Relaxed structures from a DFT study of an adlayer of atomic Si on W(110)

They can include metastable forms and reference structures, such as a clean host or a free molecule. Learned potentials proposed many of the starting structures, and made any amorphous part.

A slab (SiW64), relaxed in rev-vdW-DF2 with the first 32 atoms held:
65
Lattice="10.9878 0 0 -3.6626 10.3594 0 0 0 22.5" pbc="T T F"
W 0 0 6
W 2.747 0 6
W 5.494 0 6
W 8.241 0 6
W -0.916 2.59 6
W 1.831 2.59 6
W 4.578 2.59 6
W 7.325 2.59 6
W -1.831 5.18 6
W 0.916 5.18 6
W 3.663 5.18 6
W 6.41 5.18 6
W -2.747 7.769 6
W 0 7.769 6
W 2.747 7.769 6
W 5.494 7.769 6
W 0.916 1.295 8.243
W 3.663 1.295 8.243
W 6.41 1.295 8.243
W 9.156 1.295 8.243
W 0 3.885 8.243
W 2.747 3.885 8.243
W 5.494 3.885 8.243
W 8.241 3.885 8.243
W -0.916 6.475 8.243
W 1.831 6.475 8.243
W 4.578 6.475 8.243
W 7.325 6.475 8.243
W -1.831 9.064 8.243
W 0.916 9.064 8.243
W 3.663 9.064 8.243
W 6.41 9.064 8.243
W 5.5 0 10.495
W 8.253 0.016 10.465
W -0.915 2.59 10.494
W 1.836 2.581 10.492
W 4.579 2.59 10.488
W 7.322 2.598 10.492
W 0.905 5.163 10.465
W 3.658 5.179 10.495
W 6.396 5.189 10.496
W 9.148 5.181 10.492
W -2.746 7.769 10.488
W 0.002 7.764 10.495
W 2.748 7.769 10.488
W 5.494 7.774 10.495
W -0.901 10.349 10.496
W -3.653 10.358 10.492
W 9.164 1.304 12.646
W -0.005 3.875 12.646
W 0.923 1.29 12.661
W 3.676 1.277 12.659
W 6.405 1.323 12.652
W 2.754 3.856 12.652
W 5.483 3.902 12.659
W 8.236 3.889 12.661
W 1.782 6.403 12.663
W -0.943 6.471 12.652
W 4.551 6.495 12.722
W 7.306 6.48 12.659
W 0.945 9.044 12.722
W -1.809 9.059 12.659
W 3.714 9.135 12.663
W 6.439 9.068 12.652
Si 2.746 7.77 14.458

A slab (Si3W64), relaxed in rev-vdW-DF2 with the first 32 atoms held:
67
Lattice="10.9878 0 0 -3.6626 10.3594 0 0 0 22.5" pbc="T T F"
W 0 0 6
W 2.747 0 6
W 5.494 0 6
W 8.241 0 6
W -0.916 2.59 6
W 1.831 2.59 6
W 4.578 2.59 6
W 7.325 2.59 6
W -1.831 5.18 6
W 0.916 5.18 6
W 3.663 5.18 6
W 6.41 5.18 6
W -2.747 7.769 6
W 0 7.769 6
W 2.747 7.769 6
W 5.494 7.769 6
W 0.916 1.295 8.243
W 3.663 1.295 8.243
W 6.41 1.295 8.243
W 9.156 1.295 8.243
W 0 3.885 8.243
W 2.747 3.885 8.243
W 5.494 3.885 8.243
W 8.241 3.885 8.243
W -0.916 6.475 8.243
W 1.831 6.475 8.243
W 4.578 6.475 8.243
W 7.325 6.475 8.243
W -1.831 9.064 8.243
W 0.916 9.064 8.243
W 3.663 9.064 8.243
W 6.41 9.064 8.243
W 0 0 10.514
W 2.739 0.027 10.477
W 5.494 0 10.497
W 1.814 2.606 10.502
W 4.57 2.591 10.49
W 7.323 2.559 10.474
W 10.067 2.592 10.493
W -1.831 5.18 10.489
W 0.914 5.207 10.471
W 3.663 5.18 10.486
W 6.411 5.153 10.471
W -2.742 7.767 10.494
W 0.002 7.8 10.474
W 2.755 7.769 10.49
W 5.512 7.753 10.502
W 4.586 10.333 10.477
W 3.642 1.302 12.649
W 6.388 1.285 12.647
W 5.476 3.865 12.642
W 1.85 6.494 12.642
W 0.938 9.074 12.647
W 3.683 9.057 12.649
W 9.129 1.233 12.688
W 0.893 1.343 12.714
W 8.193 3.813 12.684
W 2.751 3.898 12.651
W 0.039 3.983 12.693
W 7.286 6.377 12.693
W -0.867 6.546 12.685
W 4.575 6.461 12.651
W 6.432 9.017 12.714
W -1.803 9.127 12.688
Si 9.988 2.643 14.544
Si -2.663 7.717 14.544
Si -1.83 5.179 14.576

A slab (Si3W64), relaxed in rev-vdW-DF2 with the first 32 atoms held:
67
Lattice="10.9878 0 0 -3.6626 10.3594 0 0 0 22.5" pbc="T T F"
W 0 0 6
W 2.747 0 6
W 5.494 0 6
W 8.241 0 6
W -0.916 2.59 6
W 1.831 2.59 6
W 4.578 2.59 6
W 7.325 2.59 6
W -1.831 5.18 6
W 0.916 5.18 6
W 3.663 5.18 6
W 6.41 5.18 6
W -2.747 7.769 6
W 0 7.769 6
W 2.747 7.769 6
W 5.494 7.769 6
W 0.916 1.295 8.243
W 3.663 1.295 8.243
W 6.41 1.295 8.243
W 9.156 1.295 8.243
W 0 3.885 8.243
W 2.747 3.885 8.243
W 5.494 3.885 8.243
W 8.241 3.885 8.243
W -0.916 6.475 8.243
W 1.831 6.475 8.243
W 4.578 6.475 8.243
W 7.325 6.475 8.243
W -1.831 9.064 8.243
W 0.916 9.064 8.243
W 3.663 9.064 8.243
W 6.41 9.064 8.243
W -0.001 0 10.444
W 3.662 5.18 10.444
W 2.746 0.005 10.495
W 5.494 0 10.511
W 1.818 2.6 10.5
W 4.573 2.588 10.495
W 7.316 2.578 10.463
W 10.064 2.591 10.494
W -1.832 5.18 10.506
W 0.912 5.187 10.495
W 6.412 5.173 10.494
W -2.74 7.769 10.494
W 0.008 7.782 10.462
W 2.751 7.771 10.495
W 5.507 7.761 10.501
W 4.578 10.354 10.495
W 0.863 1.251 12.643
W 6.395 1.274 12.648
W 9.132 1.289 12.639
W 2.771 3.948 12.644
W 5.497 3.862 12.638
W 4.554 6.412 12.643
W 1.828 6.5 12.639
W -1.806 9.069 12.638
W 0.93 9.085 12.649
W 6.461 9.108 12.644
W 3.631 1.318 12.738
W 8.202 3.83 12.655
W -0.877 6.53 12.655
W 3.693 9.042 12.739
W -0.018 3.896 12.823
W 7.341 6.463 12.824
Si 1.793 2.617 14.461
Si -1.832 5.18 14.477
Si 5.532 7.744 14.461

A slab (Si3W64), relaxed in rev-vdW-DF2 with the first 32 atoms held:
67
Lattice="10.9878 0 0 -3.6626 10.3594 0 0 0 22.5" pbc="T T F"
W 0 0 6
W 2.747 0 6
W 5.494 0 6
W 8.241 0 6
W -0.916 2.59 6
W 1.831 2.59 6
W 4.578 2.59 6
W 7.325 2.59 6
W -1.831 5.18 6
W 0.916 5.18 6
W 3.663 5.18 6
W 6.41 5.18 6
W -2.747 7.769 6
W 0 7.769 6
W 2.747 7.769 6
W 5.494 7.769 6
W 0.916 1.295 8.243
W 3.663 1.295 8.243
W 6.41 1.295 8.243
W 9.156 1.295 8.243
W 0 3.885 8.243
W 2.747 3.885 8.243
W 5.494 3.885 8.243
W 8.241 3.885 8.243
W -0.916 6.475 8.243
W 1.831 6.475 8.243
W 4.578 6.475 8.243
W 7.325 6.475 8.243
W -1.831 9.064 8.243
W 0.916 9.064 8.243
W 3.663 9.064 8.243
W 6.41 9.064 8.243
W 2.731 0.013 10.503
W 5.473 0.009 10.502
W 1.818 2.597 10.491
W 4.568 2.596 10.5
W 7.321 2.564 10.478
W 10.067 2.583 10.487
W -1.82 5.17 10.491
W 0.93 5.201 10.473
W 3.678 5.19 10.466
W 6.427 5.169 10.503
W -2.738 7.763 10.5
W 0.004 7.788 10.466
W 2.751 7.776 10.493
W 5.51 7.753 10.502
W 4.564 10.339 10.472
W 7.302 10.347 10.478
W 1.859 6.514 12.64
W 4.597 6.464 12.649
W 0.899 9.079 12.649
W 0.853 1.24 12.676
W 9.121 1.246 12.7
W 3.621 1.314 12.722
W 6.369 1.29 12.652
W 8.209 3.807 12.676
W 2.767 3.942 12.677
W 5.498 3.874 12.65
W 0.054 3.962 12.674
W 7.356 6.442 12.722
W -0.869 6.513 12.677
W 6.418 9.025 12.652
W -1.843 9.066 12.65
W 3.671 9.076 12.651
Si 1.699 2.691 14.548
Si -1.693 5.088 14.548
Si -0.916 2.593 14.628

A slab (Si3W64), relaxed in rev-vdW-DF2 with the first 32 atoms held:
67
Lattice="10.9878 0 0 -3.6626 10.3594 0 0 0 22.5" pbc="T T F"
W 0 0 6
W 2.747 0 6
W 5.494 0 6
W 8.241 0 6
W -0.916 2.59 6
W 1.831 2.59 6
W 4.578 2.59 6
W 7.325 2.59 6
W -1.831 5.18 6
W 0.916 5.18 6
W 3.663 5.18 6
W 6.41 5.18 6
W -2.747 7.769 6
W 0 7.769 6
W 2.747 7.769 6
W 5.494 7.769 6
W 0.916 1.295 8.243
W 3.663 1.295 8.243
W 6.41 1.295 8.243
W 9.156 1.295 8.243
W 0 3.885 8.243
W 2.747 3.885 8.243
W 5.494 3.885 8.243
W 8.241 3.885 8.243
W -0.916 6.475 8.243
W 1.831 6.475 8.243
W 4.578 6.475 8.243
W 7.325 6.475 8.243
W -1.831 9.064 8.243
W 0.916 9.064 8.243
W 3.663 9.064 8.243
W 6.41 9.064 8.243
W 5.507 0.011 10.462
W 8.246 0.005 10.487
W 1.813 2.579 10.466
W 4.556 2.582 10.472
W 7.314 2.6 10.506
W 10.057 2.593 10.501
W 0.914 5.172 10.502
W 3.652 5.184 10.495
W 6.397 5.185 10.489
W 9.141 5.172 10.478
W -2.727 7.774 10.475
W 0.019 7.759 10.498
W 2.756 7.766 10.498
W 5.513 7.784 10.467
W -3.652 10.356 10.504
W -0.906 10.351 10.499
W 0.926 1.28 12.649
W 3.654 1.283 12.638
W 6.408 1.295 12.638
W 3.693 9.086 12.639
W 6.433 9.092 12.649
W 9.144 1.308 12.665
W 2.706 3.844 12.675
W 5.429 3.821 12.68
W -0.029 3.86 12.65
W 8.199 3.889 12.708
W -0.933 6.404 12.661
W 7.331 6.522 12.676
W 4.612 6.558 12.664
W -1.798 9.033 12.718
W 0.979 9.115 12.662
W 1.848 6.477 12.801
Si 3.744 5.117 14.546
Si 0.038 7.753 14.47
Si 6.235 5.306 14.556

A slab (Si6W64), relaxed in rev-vdW-DF2 with the first 32 atoms held:
70
Lattice="10.9878 0 0 -3.6626 10.3594 0 0 0 22.5" pbc="T T F"
W 0 0 6
W 2.747 0 6
W 5.494 0 6
W 8.241 0 6
W -0.916 2.59 6
W 1.831 2.59 6
W 4.578 2.59 6
W 7.325 2.59 6
W -1.831 5.18 6
W 0.916 5.18 6
W 3.663 5.18 6
W 6.41 5.18 6
W -2.747 7.769 6
W 0 7.769 6
W 2.747 7.769 6
W 5.494 7.769 6
W 0.916 1.295 8.243
W 3.663 1.295 8.243
W 6.41 1.295 8.243
W 9.156 1.295 8.243
W 0 3.885 8.243
W 2.747 3.885 8.243
W 5.494 3.885 8.243
W 8.241 3.885 8.243
W -0.916 6.475 8.243
W 1.831 6.475 8.243
W 4.578 6.475 8.243
W 7.325 6.475 8.243
W -1.831 9.064 8.243
W 0.916 9.064 8.243
W 3.663 9.064 8.243
W 6.41 9.064 8.243
W 0.003 0.009 10.523
W 2.75 0.011 10.486
W 8.244 0 10.472
W 1.811 2.584 10.487
W 4.565 2.586 10.507
W 7.311 2.579 10.476
W 10.059 2.596 10.503
W -1.832 5.189 10.465
W 0.912 5.178 10.467
W 3.664 5.171 10.492
W 6.398 5.164 10.485
W -2.74 7.771 10.485
W 0.019 7.79 10.481
W 2.765 7.759 10.488
W 5.517 7.778 10.482
W 1.83 10.345 10.486
W 3.646 1.275 12.645
W -0.87 6.533 12.648
W 9.122 1.248 12.707
W 0.892 1.322 12.7
W 6.374 1.266 12.66
W 2.714 3.847 12.682
W -0.016 3.933 12.707
W 8.204 3.91 12.651
W 1.813 6.413 12.67
W 7.311 6.424 12.685
W 4.632 6.512 12.663
W -1.79 9.109 12.69
W 0.963 9.05 12.683
W 3.721 9.072 12.682
W 6.45 9.056 12.703
W 5.476 3.881 12.767
Si 7.382 2.411 14.601
Si 3.547 5.242 14.562
Si -1.79 5.262 14.59
Si 2.961 7.648 14.574
Si -2.615 7.718 14.57
Si 9.801 2.773 14.711

A slab (Si6W64), relaxed in rev-vdW-DF2 with the first 32 atoms held:
70
Lattice="10.9878 0 0 -3.6626 10.3594 0 0 0 22.5" pbc="T T F"
W 0 0 6
W 2.747 0 6
W 5.494 0 6
W 8.241 0 6
W -0.916 2.59 6
W 1.831 2.59 6
W 4.578 2.59 6
W 7.325 2.59 6
W -1.831 5.18 6
W 0.916 5.18 6
W 3.663 5.18 6
W 6.41 5.18 6
W -2.747 7.769 6
W 0 7.769 6
W 2.747 7.769 6
W 5.494 7.769 6
W 0.916 1.295 8.243
W 3.663 1.295 8.243
W 6.41 1.295 8.243
W 9.156 1.295 8.243
W 0 3.885 8.243
W 2.747 3.885 8.243
W 5.494 3.885 8.243
W 8.241 3.885 8.243
W -0.916 6.475 8.243
W 1.831 6.475 8.243
W 4.578 6.475 8.243
W 7.325 6.475 8.243
W -1.831 9.064 8.243
W 0.916 9.064 8.243
W 3.663 9.064 8.243
W 6.41 9.064 8.243
W 5.492 0.003 10.465
W 8.229 0.009 10.466
W 1.825 2.587 10.48
W 4.565 2.577 10.477
W 7.322 2.594 10.506
W 10.065 2.584 10.504
W -1.83 5.176 10.469
W 0.918 5.176 10.456
W 3.676 5.197 10.481
W 6.415 5.184 10.501
W -2.732 7.775 10.478
W 0.007 7.768 10.489
W 2.755 7.771 10.501
W 5.5 7.771 10.515
W 7.311 10.345 10.482
W -0.919 10.356 10.514
W 5.446 3.845 12.649
W 6.423 9.048 12.641
W 0.872 1.219 12.672
W 3.622 1.307 12.703
W 6.364 1.297 12.69
W 9.12 1.258 12.721
W 0.033 3.918 12.676
W 2.748 3.909 12.658
W 8.299 3.946 12.723
W 1.804 6.427 12.657
W -0.903 6.452 12.669
W 7.343 6.497 12.678
W -1.81 9.04 12.697
W 0.964 9.143 12.679
W 3.697 9.09 12.672
W 4.565 6.454 12.79
Si -0.705 2.432 14.604
Si 1.768 2.642 14.553
Si 6.988 2.725 14.633
Si 6.501 5.118 14.563
Si 0.177 7.643 14.565
Si 2.651 7.859 14.561

A slab (Si6W64), relaxed in rev-vdW-DF2 with the first 32 atoms held:
70
Lattice="10.9878 0 0 -3.6626 10.3594 0 0 0 22.5" pbc="T T F"
W 0 0 6
W 2.747 0 6
W 5.494 0 6
W 8.241 0 6
W -0.916 2.59 6
W 1.831 2.59 6
W 4.578 2.59 6
W 7.325 2.59 6
W -1.831 5.18 6
W 0.916 5.18 6
W 3.663 5.18 6
W 6.41 5.18 6
W -2.747 7.769 6
W 0 7.769 6
W 2.747 7.769 6
W 5.494 7.769 6
W 0.916 1.295 8.243
W 3.663 1.295 8.243
W 6.41 1.295 8.243
W 9.156 1.295 8.243
W 0 3.885 8.243
W 2.747 3.885 8.243
W 5.494 3.885 8.243
W 8.241 3.885 8.243
W -0.916 6.475 8.243
W 1.831 6.475 8.243
W 4.578 6.475 8.243
W 7.325 6.475 8.243
W -1.831 9.064 8.243
W 0.916 9.064 8.243
W 3.663 9.064 8.243
W 6.41 9.064 8.243
W 5.49 0.004 10.494
W 8.234 0.007 10.502
W -0.906 2.59 10.45
W 1.843 2.585 10.461
W 4.59 2.592 10.506
W 7.332 2.608 10.487
W -1.827 5.177 10.5
W 0.925 5.169 10.497
W 3.668 5.178 10.505
W 6.406 5.199 10.483
W -2.747 7.769 10.513
W -0.017 7.753 10.488
W 2.739 7.781 10.466
W 5.479 7.774 10.456
W -0.92 10.339 10.485
W 7.321 10.356 10.491
W 8.249 3.91 12.639
W 1.869 6.528 12.644
W 7.345 6.462 12.644
W 3.634 1.246 12.673
W 0.93 1.308 12.659
W 6.471 1.356 12.714
W 9.197 1.365 12.682
W 2.719 3.802 12.711
W -0.013 3.866 12.671
W 5.523 3.916 12.738
W -0.893 6.487 12.72
W 4.591 6.497 12.686
W 0.867 9.047 12.692
W 6.35 8.988 12.667
W -1.869 9.054 12.722
W 3.623 9.06 12.71
Si 10.93 0.033 14.541
Si 5.332 0.031 14.632
Si 4.764 2.427 14.614
Si 1.042 5.091 14.559
Si 3.451 5.412 14.617
Si 4.759 10.268 14.599

A slab (Si9W64), relaxed in rev-vdW-DF2 with the first 32 atoms held:
73
Lattice="10.9878 0 0 -3.6626 10.3594 0 0 0 22.5" pbc="T T F"
W 0 0 6
W 2.747 0 6
W 5.494 0 6
W 8.241 0 6
W -0.916 2.59 6
W 1.831 2.59 6
W 4.578 2.59 6
W 7.325 2.59 6
W -1.831 5.18 6
W 0.916 5.18 6
W 3.663 5.18 6
W 6.41 5.18 6
W -2.747 7.769 6
W 0 7.769 6
W 2.747 7.769 6
W 5.494 7.769 6
W 0.916 1.295 8.243
W 3.663 1.295 8.243
W 6.41 1.295 8.243
W 9.156 1.295 8.243
W 0 3.885 8.243
W 2.747 3.885 8.243
W 5.494 3.885 8.243
W 8.241 3.885 8.243
W -0.916 6.475 8.243
W 1.831 6.475 8.243
W 4.578 6.475 8.243
W 7.325 6.475 8.243
W -1.831 9.064 8.243
W 0.916 9.064 8.243
W 3.663 9.064 8.243
W 6.41 9.064 8.243
W 0.008 0.006 10.481
W 2.747 -0.001 10.484
W 8.243 0 10.474
W 1.823 2.588 10.489
W 4.577 2.599 10.478
W 7.32 2.583 10.472
W 10.067 2.595 10.514
W -1.825 5.186 10.475
W 0.919 5.177 10.486
W 3.655 5.18 10.462
W 6.405 5.166 10.489
W -2.744 7.769 10.483
W 0.01 7.79 10.503
W 2.747 7.773 10.504
W 5.503 7.77 10.477
W 1.825 10.348 10.485
W 3.693 1.32 12.649
W 6.389 1.255 12.646
W 0.869 1.255 12.71
W 9.131 1.282 12.716
W -0.007 3.908 12.747
W 2.738 3.872 12.684
W 5.497 3.876 12.73
W 8.211 3.926 12.662
W 1.826 6.445 12.71
W 7.294 6.436 12.707
W -0.866 6.506 12.67
W 4.613 6.451 12.653
W -1.831 9.057 12.734
W 3.702 9.085 12.698
W 6.426 9.118 12.662
W 0.943 9.068 12.756
Si 2.723 0.104 14.621
Si 7.295 2.465 14.585
Si -1.761 5.274 14.636
Si 5.476 7.892 14.618
Si 2.094 2.423 14.658
Si 3.502 5.238 14.668
Si 2.949 7.636 14.708
Si 8.172 7.739 14.734
Si 9.694 2.83 14.774

A slab (Si9W64), relaxed in rev-vdW-DF2 with the first 32 atoms held:
73
Lattice="10.9878 0 0 -3.6626 10.3594 0 0 0 22.5" pbc="T T F"
W 0 0 6
W 2.747 0 6
W 5.494 0 6
W 8.241 0 6
W -0.916 2.59 6
W 1.831 2.59 6
W 4.578 2.59 6
W 7.325 2.59 6
W -1.831 5.18 6
W 0.916 5.18 6
W 3.663 5.18 6
W 6.41 5.18 6
W -2.747 7.769 6
W 0 7.769 6
W 2.747 7.769 6
W 5.494 7.769 6
W 0.916 1.295 8.243
W 3.663 1.295 8.243
W 6.41 1.295 8.243
W 9.156 1.295 8.243
W 0 3.885 8.243
W 2.747 3.885 8.243
W 5.494 3.885 8.243
W 8.241 3.885 8.243
W -0.916 6.475 8.243
W 1.831 6.475 8.243
W 4.578 6.475 8.243
W 7.325 6.475 8.243
W -1.831 9.064 8.243
W 0.916 9.064 8.243
W 3.663 9.064 8.243
W 6.41 9.064 8.243
W 0.01 0.004 10.477
W 2.747 0 10.473
W 5.5 0.011 10.469
W -0.91 2.588 10.482
W 1.843 2.611 10.492
W 4.581 2.594 10.49
W 7.334 2.582 10.464
W 0.92 5.191 10.491
W 3.65 5.173 10.493
W 6.41 5.176 10.482
W 9.147 5.172 10.49
W -0.004 7.774 10.46
W 2.743 7.776 10.499
W 5.49 7.755 10.488
W 8.228 7.769 10.521
W 4.579 10.336 10.482
W 6.457 1.326 12.641
W -0.941 6.487 12.649
W 9.137 1.243 12.677
W 0.959 1.345 12.678
W 3.636 1.252 12.678
W 8.239 3.837 12.683
W 0.041 3.905 12.71
W 2.774 3.885 12.713
W 5.528 3.893 12.686
W 4.543 6.442 12.665
W 1.816 6.484 12.72
W 0.918 9.072 12.653
W 6.393 9.083 12.677
W 7.308 6.449 12.784
W -1.841 9.072 12.751
W 3.671 9.071 12.756
Si 0.043 0.114 14.637
Si 5.424 0.087 14.598
Si 4.779 2.458 14.582
Si 10.001 2.56 14.618
Si 5.408 7.678 14.607
Si 9.152 5.084 14.703
Si -0.025 7.93 14.658
Si 0.519 5.578 14.827
Si 7.811 8.066 14.862

A slab (Si9W64), relaxed in rev-vdW-DF2 with the first 32 atoms held:
73
Lattice="10.9878 0 0 -3.6626 10.3594 0 0 0 22.5" pbc="T T F"
W 0 0 6
W 2.747 0 6
W 5.494 0 6
W 8.241 0 6
W -0.916 2.59 6
W 1.831 2.59 6
W 4.578 2.59 6
W 7.325 2.59 6
W -1.831 5.18 6
W 0.916 5.18 6
W 3.663 5.18 6
W 6.41 5.18 6
W -2.747 7.769 6
W 0 7.769 6
W 2.747 7.769 6
W 5.494 7.769 6
W 0.916 1.295 8.243
W 3.663 1.295 8.243
W 6.41 1.295 8.243
W 9.156 1.295 8.243
W 0 3.885 8.243
W 2.747 3.885 8.243
W 5.494 3.885 8.243
W 8.241 3.885 8.243
W -0.916 6.475 8.243
W 1.831 6.475 8.243
W 4.578 6.475 8.243
W 7.325 6.475 8.243
W -1.831 9.064 8.243
W 0.916 9.064 8.243
W 3.663 9.064 8.243
W 6.41 9.064 8.243
W 5.493 0.005 10.472
W 8.241 0.007 10.472
W 1.834 2.596 10.472
W 4.574 2.59 10.479
W 7.329 2.587 10.517
W 10.068 2.588 10.522
W 0.91 5.175 10.47
W 3.672 5.195 10.485
W 6.417 5.18 10.47
W 9.151 5.179 10.491
W -2.741 7.772 10.488
W 0.001 7.767 10.502
W 2.746 7.773 10.492
W 5.488 7.754 10.481
W -0.918 10.351 10.472
W 7.319 10.357 10.473
W 6.38 9.036 12.646
W 0.933 1.266 12.673
W 3.637 1.254 12.672
W 6.381 1.288 12.708
W 0.022 3.899 12.713
W 2.772 3.918 12.672
W 5.472 3.916 12.66
W 8.266 3.915 12.75
W -0.917 6.437 12.718
W 1.798 6.421 12.666
W 4.551 6.478 12.741
W 7.325 6.48 12.685
W -1.784 9.108 12.718
W 0.948 9.108 12.692
W 3.67 9.099 12.671
W 9.126 1.246 12.75
Si 4.563 2.5 14.626
Si 1.817 2.716 14.636
Si 0.212 7.614 14.621
Si 2.693 7.828 14.565
Si 7.211 10.309 14.629
Si 6.569 5.16 14.689
Si 8.031 7.908 14.691
Si -0.662 2.428 14.76
Si 7.038 2.766 14.754

A slab (Si9W64), relaxed in rev-vdW-DF2 with the first 32 atoms held:
73
Lattice="10.9878 0 0 -3.6626 10.3594 0 0 0 22.5" pbc="T T F"
W 0 0 6
W 2.747 0 6
W 5.494 0 6
W 8.241 0 6
W -0.916 2.59 6
W 1.831 2.59 6
W 4.578 2.59 6
W 7.325 2.59 6
W -1.831 5.18 6
W 0.916 5.18 6
W 3.663 5.18 6
W 6.41 5.18 6
W -2.747 7.769 6
W 0 7.769 6
W 2.747 7.769 6
W 5.494 7.769 6
W 0.916 1.295 8.243
W 3.663 1.295 8.243
W 6.41 1.295 8.243
W 9.156 1.295 8.243
W 0 3.885 8.243
W 2.747 3.885 8.243
W 5.494 3.885 8.243
W 8.241 3.885 8.243
W -0.916 6.475 8.243
W 1.831 6.475 8.243
W 4.578 6.475 8.243
W 7.325 6.475 8.243
W -1.831 9.064 8.243
W 0.916 9.064 8.243
W 3.663 9.064 8.243
W 6.41 9.064 8.243
W 2.747 0 10.476
W 5.493 0.01 10.467
W 8.241 0 10.482
W -0.919 2.602 10.477
W 1.819 2.59 10.479
W 4.572 2.59 10.512
W 7.312 2.582 10.492
W 0.916 5.18 10.511
W 3.668 5.183 10.468
W 6.41 5.18 10.501
W 9.151 5.176 10.469
W -2.741 7.77 10.512
W 0.012 7.769 10.479
W 2.75 7.758 10.476
W 5.507 7.778 10.492
W 7.326 10.35 10.467
W 0.897 1.249 12.639
W 2.705 3.929 12.648
W -0.874 6.43 12.648
W 0.935 9.11 12.639
W 6.363 1.237 12.72
W 3.633 1.287 12.714
W 9.179 1.312 12.663
W 5.476 3.911 12.747
W 8.218 3.866 12.686
W 7.343 6.448 12.747
W 4.601 6.493 12.685
W 3.641 9.046 12.663
W -1.801 9.072 12.714
W 6.457 9.123 12.719
W -0.003 3.875 12.76
W 1.835 6.485 12.76
Si 1.785 2.486 14.575
Si 0.049 7.871 14.574
Si 4.581 10.356 14.598
Si 7.553 2.414 14.691
Si 3.766 5.206 14.664
Si 9.058 5.151 14.664
Si 5.274 7.939 14.689
Si 4.189 2.828 14.764
Si -2.356 7.531 14.764

A slab (Si12W64), relaxed in rev-vdW-DF2 with the first 32 atoms held:
76
Lattice="10.9878 0 0 -3.6626 10.3594 0 0 0 22.5" pbc="T T F"
W 0 0 6
W 2.747 0 6
W 5.494 0 6
W 8.241 0 6
W -0.916 2.59 6
W 1.831 2.59 6
W 4.578 2.59 6
W 7.325 2.59 6
W -1.831 5.18 6
W 0.916 5.18 6
W 3.663 5.18 6
W 6.41 5.18 6
W -2.747 7.769 6
W 0 7.769 6
W 2.747 7.769 6
W 5.494 7.769 6
W 0.916 1.295 8.243
W 3.663 1.295 8.243
W 6.41 1.295 8.243
W 9.156 1.295 8.243
W 0 3.885 8.243
W 2.747 3.885 8.243
W 5.494 3.885 8.243
W 8.241 3.885 8.243
W -0.916 6.475 8.243
W 1.831 6.475 8.243
W 4.578 6.475 8.243
W 7.325 6.475 8.243
W -1.831 9.064 8.243
W 0.916 9.064 8.243
W 3.663 9.064 8.243
W 6.41 9.064 8.243
W 2.749 0.004 10.466
W 5.493 0 10.495
W 10.985 0.002 10.5
W -0.914 2.594 10.466
W 1.831 2.59 10.495
W 4.575 2.587 10.467
W 7.322 2.591 10.501
W -1.832 5.18 10.494
W 0.912 5.177 10.466
W 3.66 5.181 10.5
W 6.411 5.184 10.466
W -0.002 7.771 10.5
W 2.749 7.774 10.467
W 5.493 7.77 10.495
W 8.237 7.766 10.466
W 4.575 10.356 10.466
W 9.157 1.295 12.616
W 5.494 3.885 12.617
W 1.831 6.475 12.617
W -1.831 9.064 12.617
W 3.654 1.301 12.666
W -0.009 3.891 12.666
W 7.316 6.481 12.665
W 3.653 9.071 12.666
W 0.908 1.291 12.766
W 6.41 1.303 12.766
W 2.748 3.893 12.766
W 8.233 3.881 12.766
W -0.915 6.483 12.766
W 4.571 6.471 12.766
W 0.908 9.061 12.766
W 6.41 9.073 12.766
Si -0.756 2.55 14.659
Si 4.667 2.454 14.659
Si 1.007 5.043 14.66
Si 6.569 5.141 14.659
Si -2.656 7.632 14.659
Si 2.906 7.729 14.659
Si 4.671 10.223 14.659
Si -0.756 10.318 14.659
Si 7.849 2.219 14.849
Si 4.186 4.811 14.848
Si 0.523 7.4 14.849
Si -3.139 9.989 14.849

A slab (Si12W64), relaxed in rev-vdW-DF2 with the first 32 atoms held:
76
Lattice="10.9878 0 0 -3.6626 10.3594 0 0 0 22.5" pbc="T T F"
W 0 0 6
W 2.747 0 6
W 5.494 0 6
W 8.241 0 6
W -0.916 2.59 6
W 1.831 2.59 6
W 4.578 2.59 6
W 7.325 2.59 6
W -1.831 5.18 6
W 0.916 5.18 6
W 3.663 5.18 6
W 6.41 5.18 6
W -2.747 7.769 6
W 0 7.769 6
W 2.747 7.769 6
W 5.494 7.769 6
W 0.916 1.295 8.243
W 3.663 1.295 8.243
W 6.41 1.295 8.243
W 9.156 1.295 8.243
W 0 3.885 8.243
W 2.747 3.885 8.243
W 5.494 3.885 8.243
W 8.241 3.885 8.243
W -0.916 6.475 8.243
W 1.831 6.475 8.243
W 4.578 6.475 8.243
W 7.325 6.475 8.243
W -1.831 9.064 8.243
W 0.916 9.064 8.243
W 3.663 9.064 8.243
W 6.41 9.064 8.243
W 0.003 0.004 10.468
W 2.748 -0.001 10.485
W 5.497 0.004 10.468
W 8.242 -0.001 10.485
W 1.828 2.586 10.468
W 4.576 2.592 10.505
W 7.322 2.585 10.468
W 10.07 2.591 10.505
W -1.828 5.184 10.468
W 0.916 5.179 10.485
W 3.666 5.184 10.468
W 6.41 5.18 10.485
W -0.003 7.765 10.468
W 2.745 7.771 10.505
W 5.491 7.765 10.468
W 8.238 7.771 10.505
W 0.954 1.268 12.648
W 6.448 1.269 12.648
W 2.695 3.922 12.626
W 8.189 3.922 12.626
W -0.878 6.448 12.649
W 4.616 6.448 12.649
W 0.864 9.102 12.626
W 6.358 9.101 12.626
W 3.665 1.304 12.774
W 9.159 1.304 12.775
W -0.008 3.88 12.774
W 5.486 3.88 12.774
W 1.833 6.484 12.775
W 7.327 6.484 12.774
W -1.839 9.06 12.773
W 3.655 9.06 12.773
Si 2.054 2.563 14.653
Si 7.546 2.565 14.655
Si -1.736 4.984 14.655
Si 3.758 4.985 14.655
Si 0.213 7.748 14.654
Si 5.707 7.747 14.654
Si -3.568 10.165 14.653
Si 1.926 10.165 14.655
Si -0.341 2.186 14.884
Si 5.151 2.188 14.883
Si -2.18 7.369 14.882
Si 3.314 7.37 14.882
